Relaxed structures: Sc7Ni2Te2

In Sc7Ni2Te2, every Ni atom was replaced by V, Fe or Pd. Each began in the structure of Sc7Ni2Te2, and the atoms and the lattice relaxed within its symmetry.

Sc7Ni2Te2 (Imm2), relaxed in PBEsol:
{"group": "Imm2", "cell": {"a": 3.62, "b": 14.263, "c": 8.856}, "sites": [["Ni", "4d", 0, 0.2347, 0.935], ["Sc", "2a", 0, 0, 0.0006], ["Sc", "4d", 0, 0.1344, 0.418], ["Sc", "4d", 0, 0.3143, 0.6254], ["Sc", "4d", 0, 0.3535, 0.2724], ["Te", "2a", 0, 0, 0.6642], ["Te", "2b", 0, 0.5, 0.7652]]}

Sc7Pd2Te2 (Imm2), relaxed in HSE06:
{"group": "Imm2", "cell": {"a": 3.759, "b": 14.5, "c": 9.096}, "sites": [["Pd", "4d", 0, 0.2635, 0.9372], ["Sc", "2b", 0, 0.5, 0.0026], ["Sc", "4d", 0, 0.1425, 0.2699], ["Sc", "4d", 0, 0.1842, 0.6275], ["Sc", "4d", 0, 0.3705, 0.4156], ["Te", "2a", 0, 0, 0.7649], ["Te", "2b", 0, 0.5, 0.6638]]}

Sc7Pd2Te2 (Imm2), held on the lattice of Sc7Ni2Te2, relaxed in PBEsol:
{"group": "Imm2", "cell": {"a": 3.62, "b": 14.263, "c": 8.856}, "sites": [["Pd", "4d", 0, 0.2349, 0.9373], ["Sc", "2a", 0, 0, 0], ["Sc", "4d", 0, 0.1281, 0.4176], ["Sc", "4d", 0, 0.3177, 0.6317], ["Sc", "4d", 0, 0.356, 0.2645], ["Te", "2a", 0, 0, 0.6649], ["Te", "2b", 0, 0.5, 0.7646]]}
